Relaxed point defects in Ir5Sn7 (I4mm)

Each is one defect in a periodic cell, named by the atoms that it adds and removes. Nearby atoms may have rearranged, and its site needn't be the most stable one. Unless it was free, the lattice is the bulk crystal's, which may come from another functional.

One Ir vacancy (Ir19Sn28), relaxed in r2SCAN:
47
Lattice="-8.5771 0 6.5035 0 8.5771 6.5035 -17.1542 17.1542 13.0069" pbc="T T T"
Sn -2.437 2.419 3.218
Ir -4.289 4.26 3.269
Ir -4.334 6.386 5.338
Ir -6.396 4.262 5.36
Sn -6.778 1.818 6.491
Sn -6.751 6.716 6.483
Sn -1.862 6.721 6.454
Sn -8.585 4.272 7.059
Sn -4.303 8.577 7.081
Ir -8.58 6.465 8.603
Ir -10.657 8.577 8.618
Ir -6.487 8.577 8.626
Ir -8.58 10.689 8.603
Sn -11.007 6.088 9.695
Sn -6.147 11.009 9.743
Sn -11.007 11.066 9.695
Sn -12.734 8.577 10.349
Sn -8.579 12.872 10.318
Sn -8.584 8.577 10.395
Ir -12.911 10.768 11.842
Ir -14.973 12.892 11.864
Ir -10.785 12.871 11.865
Ir -12.893 14.962 11.922
Ir -8.635 8.577 12.979
Sn -15.328 10.438 12.986
Sn -10.439 10.433 12.957
Sn -15.355 15.336 12.995
Sn -10.43 15.321 12.96
Sn -17.163 12.883 13.563
Sn -12.915 17.154 13.618
Sn -12.89 12.844 13.667
Ir -17.086 15.082 15.14
Ir -19.227 17.154 15.091
Ir -17.086 19.226 15.14
Sn -19.591 14.735 16.225
Ir -21.444 12.895 16.276
Sn -14.728 14.704 16.26
Sn -14.728 19.605 16.26
Sn -21.439 17.154 16.847
Sn -17.156 21.436 16.822
Sn -17.107 17.154 16.878
Ir -21.47 19.346 18.425
Ir -19.362 21.438 18.369
Ir -17.156 17.154 19.494
Sn -19.007 18.988 19.463
Sn -21.468 21.464 20.17
Sn -23.301 23.299 22.75

One Sn vacancy (Ir20Sn27), relaxed in r2SCAN:
47
Lattice="-8.5771 0 6.5035 0 8.5771 6.5035 -17.1542 17.1542 13.0069" pbc="T T T"
Sn -2.43 2.441 3.223
Ir -6.219 4.289 5.234
Ir -4.249 6.405 5.355
Ir -8.577 0.085 6.548
Sn -6.821 2.066 6.539
Sn -6.821 6.511 6.539
Sn -1.812 6.77 6.45
Ir -8.577 8.492 6.548
Sn -4.289 8.577 7.02
Ir -10.697 8.593 8.605
Ir -6.457 8.593 8.605
Ir -8.577 10.673 8.635
Ir -8.577 6.605 8.724
Ir -12.835 4.289 9.737
Sn -11.007 6.136 9.727
Sn -11.035 11.016 9.696
Sn -6.119 11.016 9.696
Sn -12.866 8.577 10.296
Sn -8.577 8.64 10.453
Sn -8.577 12.866 10.49
Ir -10.935 12.866 11.737
Ir -12.905 10.75 11.859
Ir -15.004 12.866 11.891
Ir -12.905 14.982 11.859
Sn -15.343 10.384 12.954
Sn -10.334 10.643 13.042
Sn -10.334 15.088 13.042
Sn -15.343 15.347 12.954
Sn -12.866 17.154 13.524
Sn -17.154 12.866 13.596
Sn -12.899 12.866 13.651
Ir -17.154 15.058 15.138
Ir -19.274 17.138 15.108
Ir -15.034 17.138 15.108
Ir -17.154 19.127 15.227
Sn -19.612 14.716 16.2
Sn -14.696 14.716 16.2
Sn -14.724 19.595 16.23
Sn -17.154 21.443 16.687
Sn -21.443 17.154 16.799
Sn -17.154 17.091 16.957
Ir -21.403 19.327 18.362
Ir -19.304 21.443 18.394
Sn -18.966 18.961 19.457
Sn -21.409 21.443 20.155
Ir -21.473 21.443 22.744
Sn -23.301 23.29 22.734
